Relaxed crystal structures

CaGeTe2 (Pmn21), relaxed in r2SCAN+rVV10:
{"group": "Pmn2_1", "cell": {"a": 4.309, "b": 12.491, "c": 4.458}, "sites": [["Ge", "2a", 0, 0.1164, 0.075], ["Te", "2a", 0, 0.8834, -0.0124], ["Ca", "2a", 0, 0.6242, 0.0316], ["Te", "2a", 0, 0.368, 0.0323]]}

KSbTe2 (Fd-3m), relaxed in r2SCAN:
{"group": "Fd-3m", "origin": 2, "cell": {"a": 13.155}, "sites": [["K", "16c", 0, 0, 0], ["Sb", "16d", 0.5, 0.5, 0.5], ["Te", "32e", 0.2627, 0.2627, 0.2627]]}

NaAsTe2 (I41md), relaxed in r2SCAN:
{"group": "I4_1md", "cell": {"a": 8.712, "c": 12.376}, "sites": [["Na", "8b", 0, 0.2455, 0], ["As", "8b", 0, 0.228, 0.4829], ["Te", "8b", 0, 0.2364, 0.2651], ["Te", "8b", 0, 0.277, 0.7472]]}

NaBiTe2 (Fd-3m), relaxed in r2SCAN:
{"group": "Fd-3m", "origin": 2, "cell": {"a": 12.809}, "sites": [["Na", "16c", 0, 0, 0], ["Bi", "16d", 0.5, 0.5, 0.5], ["Te", "32e", 0.2533, 0.2533, 0.2533]]}

BaSnTe2 (R-3m), relaxed in r2SCAN:
{"group": "R-3m", "cell": {"a": 4.754, "c": 23.517}, "sites": [["Ba", "3a", 0, 0, 0], ["Sn", "3b", 0, 0, 0.5], ["Te", "6c", 0, 0, 0.2422]]}

CaSnTe2 (C2/m), relaxed in r2SCAN+rVV10:
{"group": "C2/m", "cell": {"a": 14.917, "b": 4.494, "c": 7.813, "beta": 100.22}, "sites": [["Sn", "4i", 0.1251, 0, 0.8754], ["Ca", "4i", 0.3766, 0, 0.6252], ["Te", "4i", 0.2495, 0, 0.2508], ["Te", "2b", 0, 0.5, 0], ["Te", "2c", 0, 0, 0.5]]}

SrSnTe2 (C2/m), relaxed in r2SCAN:
{"group": "C2/m", "cell": {"a": 15.371, "b": 4.635, "c": 8.062, "beta": 100.18}, "sites": [["Sn", "4i", 0.1225, 0, 0.8768], ["Sr", "4i", 0.3739, 0, 0.6263], ["Te", "4i", 0.2535, 0, 0.2361], ["Te", "2b", 0, 0.5, 0], ["Te", "2c", 0, 0, 0.5]]}

CaSnTe2 (C2/c), relaxed in r2SCAN+rVV10:
{"group": "C2/c", "cell": {"a": 15.576, "b": 9.012, "c": 7.789, "beta": 109.55}, "sites": [["Sn", "8f", 0.1248, 0.1239, 0.0024], ["Ca", "8f", 0.1254, 0.6241, 0.004], ["Te", "4e", 0, 0.1269, 0.25], ["Te", "4e", 0, 0.6252, 0.25], ["Te", "8f", 0.2497, 0.3742, 0.2507]]}
